Relaxed structures: amorphous B58Si42 at 2.137 g/cm³

A learned potential made each cell by melting and quenching, and DFT then relaxed it at 0 K.

A cell of the glass, at a fixed density (B58Si42), relaxed in r2SCAN+rVV10:
100
Lattice="11.1969 0 0 0 11.1969 0 0 0 11.1969" pbc="T T T"
Si 6.455 2.579 0.01
B 1.945 2.542 0.088
Si 8.755 2.24 0.191
B 6.537 4.682 0.264
B 2.001 5.353 0.468
B 2.474 8.592 0.496
B 10.618 8.895 0.646
B 5.229 5.759 0.67
B 1 9.835 0.708
B 5.531 7.464 0.936
Si 7.508 7.793 0.874
B 0.873 8.059 1.037
B 3.356 2.793 1.072
Si 8.347 4.494 1.266
Si 3.677 4.777 1.449
B 6.661 6.047 1.593
Si 4.962 1.863 1.738
Si 8.849 9.467 1.738
Si 4.115 8.654 1.768
Si 1.538 2.46 2.06
Si 1.529 11.096 2.337
Si 4.395 10.861 2.574
Si 1.679 5.016 2.72
Si 1.072 7.349 2.913
Si 7.148 4.932 3.286
B 2.813 8.336 3.407
B 2.585 10.087 3.643
Si 5.589 3.041 3.722
Si 7.905 10.086 4.022
Si 4.597 7.574 4.167
B 5.451 10.672 4.397
B 6.143 8.975 4.487
B 2.498 4.976 4.607
Si 6.715 1.044 4.881
B 4.013 3.925 4.86
Si 10.944 7.737 4.86
B 3.735 10.727 4.868
B 3.08 9.075 4.978
B 4.034 5.729 5.191
B 4.76 9.409 5.331
B 2.205 3.463 5.373
Si 8.104 5.599 5.436
Si 9.396 9.285 5.734
Si 10.508 5.658 5.933
B 1.618 2.07 5.974
B 1.324 4.87 6.047
B 2.458 6.222 5.958
Si 1.682 8.101 6.062
Si 3.48 0.918 6.332
B 3.629 3.065 6.367
B 4.819 4.484 6.368
Si 7.633 7.819 6.508
B 5.851 8.851 6.52
B 1.324 0.69 6.782
Si 6.783 4.392 7.03
B 3.902 5.891 6.973
Si 7.232 2.04 7.199
B 2.091 3.599 7.164
Si 10.738 10.73 7.201
B 2.287 5.373 7.533
Si 5.944 10.568 7.614
B 3.643 4.264 7.691
B 1.3 2.127 7.849
Si 4.677 7.73 7.76
B 1.378 8.484 8.043
B 2.461 0.311 8.065
Si 9.35 1.319 8.059
B 4.292 0.483 8.229
Si 10.247 6.11 8.253
B 7.481 7.037 8.378
B 3.037 8.486 8.725
B 2.07 9.957 8.748
B 11.095 2.335 8.767
B 6.941 5.412 8.917
B 0.196 9.624 8.889
Si 5.57 1.917 9.003
Si 1.861 6.741 9.016
B 0.057 7.702 9.041
B 5.806 6.709 9.111
B 8.494 6.138 9.346
Si 4.273 3.934 9.499
Si 10.92 4.225 9.711
Si 7.133 10.357 9.667
B 9.87 2.359 9.77
Si 1.457 1.315 9.857
Si 8.245 8.253 9.893
Si 4.74 10.552 9.85
B 5.563 5.336 10.127
B 10.239 8.654 10.068
B 2.974 9.51 10.195
B 1.309 10.538 10.189
B 3.195 7.682 10.353
B 4.794 6.955 10.58
B 10.854 10.2 10.644
B 2.919 3.897 10.99
B 1.171 4.03 11.049
Si 9.632 5.794 10.963
B 11.052 7.335 10.952
B 1.728 6.939 11.162
Si 9.051 11.126 11.177

A cell of the glass, at a fixed density (B58Si42), relaxed in r2SCAN+rVV10:
100
Lattice="11.1969 0 0 0 11.1969 0 0 0 11.1969" pbc="T T T"
Si 10.206 8.761 0.075
Si 1.954 0.304 0.202
B 4.395 5.231 0.219
B 3.852 8.714 0.188
Si 0.57 3.804 0.251
B 2.475 7.557 0.277
B 5.976 6.173 0.373
Si 9.498 4.72 0.556
Si 5.847 1.359 0.729
Si 5.862 8.208 0.78
B 3.126 6.175 0.997
Si 9.802 6.888 1.447
B 2.529 8.844 1.481
Si 0.765 9.952 1.459
Si 3.348 1.44 1.638
B 5.541 4.973 1.583
B 3.819 4.918 1.845
B 4.29 9.144 1.869
B 2.11 7.25 2.048
Si 6.429 3.245 2.105
Si 2.331 3.546 2.069
B 6.202 6.622 2.126
Si 4.81 11.043 2.481
Si 8.505 4.152 2.602
B 3.392 6.37 2.846
Si 8.039 6.494 2.924
Si 0.321 7.134 2.973
B 4.823 7.592 2.961
B 3.301 8.228 2.971
B 5.048 5.758 3.115
Si 0.223 9.426 3.762
B 1.583 3.537 3.906
Si 5.667 3.116 4.336
Si 5.898 11.167 4.526
B 3.953 8.294 4.606
Si 9.309 3.517 4.69
B 5.474 5.25 4.747
B 3.006 3.51 4.826
B 0.125 3.778 4.777
Si 3.327 5.721 4.803
B 8.134 6.821 4.908
Si 0.112 5.903 4.966
Si 2.242 9.382 5.075
Si 9.69 10.115 5.404
B 6.448 1.601 5.454
B 1.479 2.998 5.499
B 4.351 4.146 5.533
Si 5.617 9.098 5.476
Si 8.545 1.435 5.655
B 8.418 5.208 5.718
B 6.745 5.972 5.696
B 9.614 6.554 5.861
B 3.064 7.549 5.929
B 7.055 7.748 5.936
B 8.779 8.199 6.001
B 1.758 6.022 6.106
B 0.77 4.311 6.33
B 2.135 10.75 6.507
Si 2.147 1.554 6.734
B 1.777 7.387 7.007
Si 0.185 10.514 7.057
B 4.663 3.812 7.178
B 7.418 5.171 7.194
Si 5.749 2.045 7.251
B 9.191 5.557 7.257
B 6.696 6.801 7.411
B 9.461 7.302 7.489
B 7.861 8.018 7.537
B 3.368 7.755 7.703
B 3.71 2.367 7.795
Si 5.298 9.682 7.801
Si 9.105 2.245 7.934
B 6.419 3.951 7.854
Si 10.521 4.233 7.857
Si 1.923 5.007 7.868
Si 11.159 8.376 7.948
Si 2.887 9.808 8.112
Si 0.038 1.314 8.295
B 8.117 6.336 8.379
B 3.52 3.994 8.473
B 1.89 8.092 8.495
B 5.061 4.815 8.589
B 6.622 8.417 8.634
B 7.183 2.575 8.731
Si 4.881 6.87 8.703
B 4.518 1.432 9.033
B 5.267 11.143 9.206
B 6.188 1.441 9.54
B 3.37 2.628 9.563
B 6.244 3.946 9.613
Si 0.485 5.282 9.663
Si 1.41 2.083 10.085
B 4.433 4.097 10.098
Si 0.832 7.52 10.184
Si 3.628 10.355 10.218
Si 7.551 5.428 10.295
B 4.959 2.489 10.378
Si 7.355 9.292 10.418
B 6.452 11.129 10.451
B 4.401 7.017 10.814

A cell of the glass, at a fixed density (B58Si42), relaxed in r2SCAN+rVV10:
100
Lattice="11.1969 0 0 0 11.1969 0 0 0 11.1969" pbc="T T T"
B 5.72 3.092 0.043
B 3.936 6.989 0.088
Si 8.563 6.606 0.173
B 2.873 5.642 0.493
B 6.653 6.033 0.821
B 10.358 1.803 0.88
B 3.531 10.435 0.886
B 5.389 7.312 1.024
Si 0.97 6.109 1.057
B 8.615 2.177 1.19
B 9.807 3.53 1.154
B 3.19 3.959 1.178
Si 5.371 9.431 1.163
B 1.829 10.236 1.496
B 4.596 3.025 1.636
Si 9.56 8.146 1.655
Si 0.67 8.404 1.738
Si 8.451 10.174 1.75
B 3.967 6.491 1.847
Si 6.399 4.198 1.862
B 10.968 4.577 1.887
B 9.425 0.77 2.08
B 11.153 2.778 2.125
B 11.175 1.124 2.347
B 8.259 3.569 2.316
Si 1.615 3.891 2.399
B 5.658 6.114 2.379
B 4.41 4.691 2.46
B 3.009 10.829 2.62
B 1.231 0.041 2.854
B 9.587 4.686 2.894
Si 3.905 1.543 3.002
B 8.412 1.883 3.01
Si 6.642 9.472 3.216
Si 9.129 6.607 3.443
Si 3.065 7.31 3.55
B 10.126 1.811 3.576
B 7.408 3.049 3.877
B 9.163 3.296 3.887
Si 6.801 7.135 3.86
B 6.981 1.373 4.014
Si 1.001 8.625 4.028
Si 3.736 9.46 3.972
B 3.84 4.404 4.052
B 5.38 1.019 4.218
B 2.106 4.292 4.196
B 3.048 2.806 4.432
B 1.173 10.707 4.514
B 6.532 10.985 4.518
B 2.976 5.746 4.834
B 6.165 2.692 4.901
Si 10.884 0.844 5.239
B 4.589 3.349 5.24
Si 10.744 7.149 5.205
B 4.413 5.117 5.545
B 5.203 11.195 5.613
Si 1.118 5.226 5.709
Si 8.101 3.033 5.814
B 4.004 9.927 5.849
Si 2.006 1.731 5.852
B 2.246 10.6 5.886
Si 6.511 7.051 6.224
B 6.946 11.058 6.242
B 3.692 0.306 6.505
B 3.108 5.432 6.645
Si 8.697 0.966 6.7
B 5.413 2.665 6.672
B 4.206 3.967 6.798
Si 7.463 9.225 6.938
B 5.369 1.027 7.035
B 4.995 5.766 7.049
Si 9.785 8.247 7.098
B 4.045 9.279 7.339
Si 1.961 3.678 7.383
Si 8.294 6.44 7.691
Si 1.533 9.733 7.684
Si 8.082 4.135 7.884
Si 5.702 4.119 8.19
Si 3.54 6.568 8.275
B 3.035 8.466 8.41
Si 4.472 0.201 8.583
Si 8.807 2.045 8.931
B 4.59 9.411 8.913
Si 6.6 9.283 9.125
Si 1.283 0.039 9.563
Si 7.143 7.102 9.601
Si 1.127 3.77 9.695
B 4.768 4.017 10.022
Si 10.957 1.8 10.086
B 3.863 5.683 10.082
Si 3.335 8.78 10.415
Si 3.441 0.877 10.561
B 3 4.213 10.631
B 5.529 6.371 10.652
Si 7.302 1.764 10.885
B 6.019 4.763 11.045
Si 10.408 5.018 10.96
B 2.137 10.324 11.067
Si 7.007 10.568 11.068
B 3.944 2.795 11.165

A cell of the glass, at a fixed density (B58Si42), relaxed in r2SCAN+rVV10:
100
Lattice="11.1969 0 0 0 11.1969 0 0 0 11.1969" pbc="T T T"
B 6.766 9.062 0.053
B 3.99 7.139 0.249
Si 10.27 4.754 0.419
Si 8.855 2.849 0.563
Si 0.262 8.357 0.627
Si 10.926 10.806 1.008
Si 2.746 5.493 1.34
Si 8.087 6.469 1.818
Si 6.711 8.34 1.933
Si 1.431 1.231 2.114
Si 4.564 7.411 2.121
B 10.836 5.472 2.375
B 0.124 7.266 2.382
Si 4.513 5.127 2.833
B 1.283 5.942 2.779
Si 6.838 4.708 2.931
B 9.681 6.711 3.106
Si 8.679 3.171 3.173
Si 10.061 10.243 3.154
Si 2.892 10.991 3.386
Si 3.128 8.634 3.46
B 1.374 7.506 3.619
Si 7.979 9.268 3.579
B 9.87 4.885 3.745
B 10.813 8.349 3.656
B 0.427 4.634 3.832
Si 1.168 2.696 4.047
Si 4.821 0.938 4.151
B 1.589 5.867 4.513
B 9.302 7.867 4.482
B 9.141 1.813 4.819
Si 6.623 10.746 4.77
B 9.806 0.199 4.871
Si 3.442 5.131 4.948
Si 7.029 5.979 4.924
B 9.061 6.133 5.042
B 10.992 1.64 5.228
B 4.61 2.606 5.199
B 4.209 8.352 5.16
B 2.919 3.131 5.282
B 10.385 4.854 5.45
B 10.698 8.571 5.479
B 5.776 7.537 5.588
B 8.119 0.596 5.675
Si 1.376 7.497 5.718
Si 2.598 0.014 5.796
B 5.521 9.365 5.817
Si 6.321 3.366 5.974
B 4.245 6.73 6.008
B 10.574 10.221 5.987
B 9.395 7.542 6.16
B 3.494 1.807 6.29
B 8.013 2.222 6.321
Si 9.946 3.098 6.342
B 0.589 0.326 6.381
B 3.81 9.625 6.393
B 3.099 8.007 6.498
B 0.476 5.758 6.603
B 1.959 2.962 6.691
B 0.504 2.061 6.8
B 9.934 5.981 6.755
B 9.029 10.667 6.775
B 10.975 7.414 6.895
B 6.349 8.417 7.069
B 5.544 6.856 7.174
Si 8.285 8.811 7.255
B 7.953 0.794 7.425
Si 6.61 5.231 7.389
B 5.2 9.667 7.562
B 10.687 10.701 7.611
B 3.921 7.054 7.75
Si 1.593 4.527 7.917
B 3.636 8.81 7.983
B 0.36 0.911 8.13
B 8.733 2.262 8.055
Si 4.212 1.669 8.205
Si 6.132 0.139 8.323
B 10.564 2.367 8.311
Si 8.685 5.474 8.417
B 5.216 8.074 8.399
Si 11.193 8.825 8.38
B 9.721 0.816 8.603
Si 5.257 3.799 8.852
Si 3.362 5.582 8.969
B 9.264 8.579 9.103
Si 2.086 0.541 9.272
Si 2.216 9.313 9.321
Si 7.788 3.489 9.497
B 8.65 7.057 9.705
Si 0.26 3.619 9.753
Si 5.538 7.752 10.336
B 8.129 8.783 10.257
Si 7.242 10.748 10.382
B 9.995 7.927 10.454
Si 9.34 0.684 10.711
B 2.699 6.362 10.705
B 1.888 7.854 10.685
Si 1.457 1.87 11.06
B 7.469 7.37 11.075
B 9.108 6.397 11.182

A cell of the glass, at a fixed density (B58Si42), relaxed in r2SCAN+rVV10:
100
Lattice="11.1969 0 0 0 11.1969 0 0 0 11.1969" pbc="T T T"
Si 2.099 5.409 0.233
Si 9.864 6.197 0.209
Si 3.2 7.669 0.411
B 10.446 4.227 0.543
B 8.505 4.587 0.664
Si 3.941 9.963 0.719
Si 3.862 3.871 1.008
B 1.066 10.96 0.986
Si 9.292 1.433 1.239
Si 2.342 1.779 1.289
B 0.398 5.289 1.359
B 6.293 0.626 1.537
B 8.166 6.119 1.533
B 7.099 10.271 1.497
B 9.349 3.398 1.648
Si 9.479 9.14 1.562
Si 6.372 7.142 1.744
B 2.588 10.914 1.809
B 11.1 0.931 1.959
B 9.514 7.217 2.034
B 5.46 10.162 1.97
B 10.993 10.418 2.004
B 11.002 3.826 2.168
B 0.02 6.731 2.198
Si 1.634 7.876 2.249
B 7.975 0.409 2.338
B 0.706 2.427 2.313
B 8.183 4.524 2.359
B 1.326 9.824 2.358
B 6.54 8.995 2.557
B 8.092 9.774 2.848
B 6.798 1.558 2.936
B 4.594 4.188 2.888
B 3.082 0.849 3.12
Si 6.439 3.476 3.166
B 0.056 5.254 3.201
B 8.574 6.141 3.205
Si 5.017 0.529 3.334
B 9.66 4.086 3.353
Si 5.069 6.057 3.367
B 2.005 2.204 3.45
B 10.221 6.697 3.572
B 2.374 10.523 3.562
B 0.364 1.483 3.688
B 5.398 9.667 3.736
B 0.538 10.8 3.751
B 8.098 1.061 4.038
Si 3.018 7.056 4.019
B 8.085 4.508 4.095
Si 3.104 3.683 4.218
B 8.639 10.544 4.214
B 1.808 0.751 4.427
B 7.13 9.516 4.465
Si 9.738 2.159 4.566
Si 3.597 9.214 4.557
B 6.477 1.192 4.709
Si 1.511 5.327 4.657
Si 7.097 6.137 4.676
B 5.807 10.781 5.059
Si 10.456 10.141 5.182
Si 10.237 7.735 5.337
B 7.511 11.187 5.347
Si 7.89 7.987 5.732
Si 6.157 2.802 5.814
Si 2.586 1.042 6.34
Si 3.948 3.105 6.355
Si 4.282 10.495 6.422
B 9.545 1.708 6.551
Si 0.096 5.823 6.565
B 8.257 0.27 6.84
B 10.018 0.017 6.952
Si 7.643 2.11 7.541
B 10.82 1.552 7.738
B 1.316 1.83 7.735
B 10.111 4.704 7.77
B 9.642 2.986 7.857
Si 8.214 8.22 8.052
B 8.812 10.305 8.097
B 7.307 0.086 8.341
Si 5.467 10.356 8.438
Si 3.583 4.005 8.497
B 1.916 2.929 8.892
Si 1.46 5.071 8.91
Si 9.068 6.085 8.985
Si 10.43 0.102 9.225
B 10.13 2.182 9.315
B 8.413 2.672 9.375
Si 6.411 8.464 9.533
B 8.39 10.993 9.719
B 7.381 1.221 9.85
Si 2.244 1.303 10.031
Si 7.626 4.383 10.074
Si 4.397 0.283 10.18
Si 0.232 3.353 10.161
Si 5.192 4.511 10.269
B 9.046 1.333 10.409
B 0.827 11.17 10.498
Si 5.229 6.848 10.792
Si 7.877 9.587 11.001
B 6.107 1.047 11.055

A cell of the glass, at a fixed density (B58Si42), relaxed in r2SCAN+rVV10:
100
Lattice="11.1969 0 0 0 11.1969 0 0 0 11.1969" pbc="T T T"
Si 10.767 4.915 0.09
Si 8.234 1.596 0.186
B 6.339 0.678 0.415
Si 3.194 2.704 0.821
Si 6.535 4.05 0.798
Si 1.449 6.258 0.841
B 10.825 11.015 0.773
B 1.381 0.208 0.902
B 0.105 1.485 0.886
B 4.924 1.257 1.079
Si 8.72 5.189 1.242
Si 0.004 8.051 1.163
B 9.78 1.05 1.51
B 6.532 2.045 1.467
B 1.637 1.74 1.72
Si 8.07 9.401 1.96
B 0.306 9.899 2.024
B 9.775 10.514 2.114
Si 4.454 4.28 2.178
Si 9.083 7.294 2.234
B 10.85 2.228 2.497
Si 4.135 0.205 2.703
B 2.124 0.379 2.725
Si 2.753 5.957 2.734
Si 9.79 3.952 2.956
B 6.641 2.14 3.258
B 1.356 2.253 3.347
Si 9.63 0.717 3.59
B 1.202 10.231 3.631
B 10.64 9.929 3.655
B 5.061 3.068 3.841
B 8.07 3.236 3.891
Si 2.57 8.261 3.929
B 5.126 1.338 4.031
Si 1.552 4.296 3.968
Si 4.606 9.44 3.965
B 6.457 3.836 4.115
Si 7.008 9.79 4.121
B 0.022 1.734 4.236
B 9.054 7.274 4.309
B 1.493 0.739 4.364
B 8.036 1.572 4.358
B 6.703 0.583 4.517
B 10.838 4.815 4.519
B 10.005 8.65 4.716
B 11.195 0.07 4.796
B 7.646 4.375 5.157
B 10.094 6.19 5.22
B 4.393 2.171 5.376
B 8.365 5.864 5.431
B 8.424 8.805 5.413
Si 10.453 3.082 5.545
B 8.428 2.859 5.579
B 5.495 0.847 5.722
Si 5.151 4.085 5.775
Si 2.692 1.19 5.898
Si 2.579 4.863 6.016
Si 4.113 10.544 6.021
B 7.244 1.433 6.1
Si 2.254 7.277 6.075
Si 7.283 7.291 6.264
B 10.032 9.169 6.407
Si 11.136 7.413 6.659
B 5.635 2.274 6.772
B 7.195 3.146 6.786
Si 10.58 11.03 6.768
B 9.268 6.216 6.898
B 0.185 2.799 7.264
B 1.696 3.726 7.525
Si 3.394 8.866 7.512
B 1.763 1.901 7.552
Si 8.074 0.481 7.713
Si 8.835 8.307 7.665
Si 5.599 7.994 7.942
B 0.258 1.202 8.098
B 10.327 5.723 8.078
B 7.584 3.27 8.448
B 0.096 4.025 8.401
Si 4.743 2.476 8.641
B 9.841 0.768 8.724
B 2.764 2.894 8.65
Si 7.185 9.642 8.746
B 10.434 2.456 8.828
B 0.159 6.936 8.765
B 8.619 2.089 9.22
B 1.755 4.354 9.167
B 1.827 1.469 9.413
B 0.058 5.39 9.406
B 1.688 6.022 9.438
Si 5.057 6.288 9.474
Si 2.253 9.425 9.637
Si 6.16 4.171 9.656
Si 11.19 8.551 9.958
B 2.197 3.021 10.235
Si 9.93 10.526 10.209
Si 2.992 7.21 10.308
Si 4.208 0.908 10.421
B 2.318 0.081 10.486
Si 0.247 2.769 10.606
Si 7.557 10.284 10.987
